Relaxed structures: Fm-3m NbN(100) on P21/c Ba2TiO4(001)

10 cells of NbN(100) on 2 of Ba2TiO4(001), with [011] along [100]; the film is strained by −1.7% and −2.1% in the plane and +0.9% along its normal. The learned potential PET-MAD placed the film on the substrate, for up to three pairs of terminations. DFT then relaxed up to 6 Å on each side of the interface, with the rest of the substrate held and the rest of the film rigid, and the same atoms of each slab alone.

The interface (32 Ba, 60 N, 60 Nb, 64 O and 16 Ti atoms), relaxed in r2SCAN+rVV10:
232
Lattice="6.0955 0 0 0 15.3073 0 0 0 48" pbc="T T F"
Ba 0.071 3.525 7.341
Ba 0.071 11.179 7.341
O 4.514 1.7 7.748
O 4.514 9.354 7.748
O 1.508 1.336 7.86
O 1.508 8.99 7.86
O 2.599 3.996 8.359
O 5.449 5.918 8.425
O 2.599 11.65 8.359
O 5.449 13.572 8.425
Ti 2.957 2.198 8.481
Ti 2.957 9.851 8.481
Ba 2.853 6.546 8.551
Ba 2.853 14.199 8.551
Ba 5.88 1.068 10.017
O 0.004 3.618 10.022
Ba 5.88 8.722 10.017
O 0.004 11.272 10.022
Ti 5.776 5.392 10.108
Ti 5.776 13.046 10.108
O 3.131 1.499 10.178
O 3.131 9.153 10.178
O 1.185 6.275 10.676
O 1.185 13.928 10.676
O 4.338 5.856 11.139
O 4.338 13.509 11.139
Ba 2.499 3.822 11.404
Ba 2.499 11.476 11.404
Ba 2.732 0.004 12.476
Ba 2.732 7.657 12.476
O 0.939 2.032 12.598
O 0.939 9.686 12.598
O 4.091 2.486 13.103
O 4.091 10.139 13.103
Ti 5.623 1.687 13.69
Ti 5.623 9.341 13.69
Ba 5.456 5.032 13.764
O 2.043 5.209 13.785
O 5.345 7.57 13.846
Ba 5.456 12.686 13.764
O 2.043 12.863 13.785
O 5.345 15.224 13.846
O 2.628 0.083 15.267
O 5.93 2.444 15.328
Ba 2.517 2.622 15.349
O 2.628 7.737 15.267
O 5.93 10.098 15.328
Ba 2.517 10.275 15.349
Ti 2.35 5.966 15.423
Ti 2.35 13.62 15.423
O 3.882 5.168 16.009
O 3.882 12.822 16.009
O 0.938 5.622 16.514
O 0.938 13.275 16.514
Ba 5.24 7.65 16.636
Ba 5.24 15.304 16.636
Ba 5.467 3.823 17.716
Ba 5.467 11.477 17.716
O 3.674 1.795 17.837
O 3.674 9.448 17.837
O 0.73 1.341 18.342
O 0.73 8.995 18.342
Ti 2.262 2.139 18.929
Ti 2.262 9.793 18.929
O 4.778 6.271 19.024
Ba 2.096 6.448 19.003
O 4.778 13.925 19.024
Ba 2.096 14.102 19.003
O 1.984 3.91 19.085
O 1.984 11.564 19.085
O 5.362 3.744 20.506
O 5.362 11.397 20.506
Ba 5.252 1.205 20.588
O 2.569 1.383 20.567
Ba 5.252 8.859 20.588
O 2.569 9.036 20.567
Ti 5.085 5.514 20.662
Ti 5.085 13.168 20.662
O 0.521 6.312 21.249
O 0.521 13.966 21.249
O 3.673 5.859 21.753
O 3.673 13.512 21.753
Ba 1.88 3.83 21.875
Ba 1.88 11.484 21.875
O 0.336 9.652 22.842
O 0.28 2.035 22.995
Ba 2.106 7.646 22.953
Ba 2.062 15.274 23.022
O 3.51 10.265 23.493
O 3.433 2.666 23.696
Ti 5.037 9.399 23.94
Ti 4.964 1.77 24.088
O 4.714 7.628 24.156
O 4.613 15.297 24.204
Ba 4.709 12.635 24.421
Ba 4.759 5.098 24.627
O 1.649 12.951 24.551
O 1.472 5.247 24.749
O 5.423 10.224 25.505
O 1.908 8.009 25.646
O 5.382 2.416 25.733
Ba 1.79 10.522 25.94
O 1.858 0.137 26.022
Ba 1.809 2.732 26.006
Ti 1.613 6.334 26.225
Ti 1.686 13.661 26.247
Ba 4.523 8.081 26.755
Ba 4.725 15.26 26.79
O 3.179 12.884 26.973
O 0.143 13.02 27.003
O 3.13 5.893 27.12
O 0.062 6.175 27.173
N 4.686 10.912 28.905
N 1.632 10.986 28.885
N 1.622 1.798 29.044
N 4.664 1.748 29.129
N 1.655 7.943 29.098
N 1.605 4.668 29.154
Nb 0.04 12.527 29.198
Nb 3.229 12.506 29.211
N 1.637 14.061 29.247
N 4.676 4.815 29.292
Nb 3.051 6.228 29.348
Nb 0.189 6.291 29.343
N 4.672 14.162 29.261
N 4.667 7.867 29.361
Nb 0.148 9.525 29.424
Nb 3.12 9.539 29.438
Nb 0.17 0.328 29.634
Nb 3.079 0.334 29.623
Nb 0.067 3.273 29.56
Nb 3.166 3.275 29.576
Nb 1.646 10.95 31.269
Nb 4.678 10.981 31.301
Nb 1.635 4.974 31.43
Nb 1.613 7.876 31.377
Nb 4.729 7.894 31.41
Nb 4.689 13.874 31.401
Nb 4.656 4.753 31.508
N 0.153 12.454 31.521
N 3.113 12.475 31.522
Nb 1.613 14.059 31.495
Nb 1.619 1.673 31.582
Nb 4.659 1.856 31.561
N 0.056 6.356 31.64
N 3.208 6.405 31.629
N 0.105 9.44 31.587
N 3.175 9.399 31.586
N 3.248 0.2 31.709
N 6.088 0.217 31.72
N 0.2 3.322 31.655
N 3.034 3.313 31.677
N 1.652 10.924 33.517
N 4.682 10.951 33.599
N 1.625 4.984 33.717
N 1.625 7.877 33.713
N 4.691 8.005 33.735
N 4.685 13.844 33.721
N 1.621 1.643 33.787
N 4.667 1.874 33.787
N 4.665 4.761 33.781
N 1.624 14.017 33.775
Nb 3.28 0.176 33.922
Nb 6.055 0.182 33.925
Nb 0.229 3.338 33.924
Nb 3.001 3.338 33.928
Nb 0.001 6.403 33.932
Nb 3.245 6.419 33.93
Nb 0.156 9.477 33.938
Nb 3.135 9.454 33.934
Nb 0.173 12.387 33.945
Nb 3.112 12.405 33.943
N 0.097 0.234 36.05
N 3.144 0.234 36.05
Nb 1.62 1.764 36.05
Nb 4.668 1.764 36.05
N 0.097 3.295 36.05
N 3.144 3.295 36.05
Nb 1.62 4.826 36.05
Nb 4.668 4.826 36.05
N 0.097 6.357 36.05
N 3.144 6.357 36.05
Nb 1.62 7.887 36.05
Nb 4.668 7.887 36.05
N 0.097 9.418 36.05
N 3.144 9.418 36.05
Nb 1.62 10.949 36.05
Nb 4.668 10.949 36.05
N 0.097 12.479 36.05
N 3.144 12.479 36.05
Nb 1.62 14.01 36.05
Nb 4.668 14.01 36.05
N 1.622 1.765 38.223
N 4.67 1.765 38.223
N 1.622 4.827 38.223
N 4.67 4.827 38.223
N 1.622 7.888 38.223
N 4.67 7.888 38.223
N 1.622 10.95 38.223
N 4.67 10.95 38.223
N 1.622 14.011 38.223
N 4.67 14.011 38.223
Nb 0.097 0.234 38.432
Nb 3.145 0.234 38.432
Nb 0.097 3.296 38.432
Nb 3.145 3.296 38.432
Nb 0.097 6.357 38.432
Nb 3.145 6.357 38.432
Nb 0.097 9.419 38.432
Nb 3.145 9.419 38.432
Nb 0.097 12.48 38.432
Nb 3.145 12.48 38.432
Nb 1.628 1.76 40.363
Nb 4.675 1.76 40.363
Nb 1.628 4.821 40.363
Nb 4.675 4.821 40.363
Nb 1.628 7.883 40.363
Nb 4.675 7.883 40.363
Nb 1.628 10.944 40.363
Nb 4.675 10.944 40.363
Nb 1.628 14.006 40.363
Nb 4.675 14.006 40.363
N 0.105 0.231 40.657
N 3.152 0.231 40.657
N 0.105 3.292 40.657
N 3.152 3.292 40.657
N 0.105 6.354 40.657
N 3.152 6.354 40.657
N 0.105 9.415 40.657
N 3.152 9.415 40.657
N 0.105 12.476 40.657
N 3.152 12.476 40.657

The strained slab of Fm-3m NbN(100) alone (60 N and 60 Nb atoms), relaxed in r2SCAN+rVV10:
120
Lattice="6.0955 0 0 0 15.3073 0 0 0 25.6" pbc="T T F"
N 1.589 1.788 7.004
N 4.604 1.791 6.995
N 1.557 4.852 6.997
N 4.636 4.855 7.003
N 1.583 7.923 7.015
N 4.606 7.91 6.999
N 1.567 10.965 6.998
N 4.616 10.987 6.999
N 1.558 14.042 6.992
N 4.63 14.027 7.009
Nb 3.1 0.237 7.358
Nb 0.046 0.279 7.364
Nb 0.053 3.301 7.361
Nb 3.102 3.342 7.36
Nb 0.052 6.405 7.362
Nb 3.094 6.363 7.367
Nb 0.032 9.438 7.377
Nb 3.103 9.457 7.357
Nb 0.055 12.497 7.354
Nb 3.079 12.513 7.374
Nb 1.429 1.803 9.301
Nb 4.707 1.771 9.331
Nb 4.473 4.844 9.301
Nb 1.658 4.87 9.333
Nb 1.506 7.872 9.315
Nb 4.711 7.97 9.329
Nb 4.669 10.903 9.318
Nb 1.627 11.049 9.318
Nb 1.662 13.979 9.324
Nb 4.564 14.082 9.311
N 0.076 0.152 9.505
N 3.062 0.347 9.477
N 3.069 3.2 9.484
N 0.018 3.443 9.485
N 0.013 6.293 9.481
N 3.117 6.495 9.506
N 3.076 9.413 9.473
N 0.144 9.494 9.536
N 0.03 12.533 9.469
N 3.196 12.464 9.535
N 1.487 1.833 11.555
N 4.649 1.767 11.589
N 4.529 4.816 11.554
N 1.601 4.872 11.593
N 1.551 7.825 11.582
N 4.668 7.982 11.591
N 4.658 10.882 11.589
N 1.614 11.071 11.588
N 1.621 13.967 11.586
N 4.608 14.13 11.579
Nb 0.116 0.22 11.805
Nb 3.019 0.324 11.805
Nb 3.053 3.249 11.803
Nb 6.092 3.395 11.804
Nb 6.064 6.314 11.804
Nb 3.153 6.431 11.804
Nb 3.032 9.417 11.802
Nb 0.196 9.459 11.816
Nb 3.248 12.501 11.818
Nb 6.082 12.529 11.803
N 0.062 0.26 13.918
N 3.109 0.26 13.918
Nb 1.586 1.79 13.918
Nb 4.633 1.79 13.918
N 0.062 3.321 13.918
N 3.109 3.321 13.918
Nb 1.586 4.852 13.918
Nb 4.633 4.852 13.918
N 0.062 6.383 13.918
N 3.109 6.383 13.918
Nb 1.586 7.913 13.918
Nb 4.633 7.913 13.918
N 0.062 9.444 13.918
N 3.109 9.444 13.918
Nb 1.586 10.975 13.918
Nb 4.633 10.975 13.918
N 0.062 12.506 13.918
N 3.109 12.506 13.918
Nb 1.586 14.036 13.918
Nb 4.633 14.036 13.918
N 1.587 1.791 16.091
N 4.635 1.791 16.091
N 1.587 4.853 16.091
N 4.635 4.853 16.091
N 1.587 7.914 16.091
N 4.635 7.914 16.091
N 1.587 10.976 16.091
N 4.635 10.976 16.091
N 1.587 14.037 16.091
N 4.635 14.037 16.091
Nb 0.062 0.26 16.3
Nb 3.11 0.26 16.3
Nb 0.062 3.322 16.3
Nb 3.11 3.322 16.3
Nb 0.062 6.383 16.3
Nb 3.11 6.383 16.3
Nb 0.062 9.445 16.3
Nb 3.11 9.445 16.3
Nb 0.062 12.506 16.3
Nb 3.11 12.506 16.3
Nb 1.593 1.786 18.231
Nb 4.64 1.786 18.231
Nb 1.593 4.848 18.231
Nb 4.64 4.848 18.231
Nb 1.593 7.909 18.231
Nb 4.64 7.909 18.231
Nb 1.593 10.97 18.231
Nb 4.64 10.97 18.231
Nb 1.593 14.032 18.231
Nb 4.64 14.032 18.231
N 0.07 0.257 18.525
N 3.117 0.257 18.525
N 0.07 3.318 18.525
N 3.117 3.318 18.525
N 0.07 6.38 18.525
N 3.117 6.38 18.525
N 0.07 9.441 18.525
N 3.117 9.441 18.525
N 0.07 12.503 18.525
N 3.117 12.503 18.525
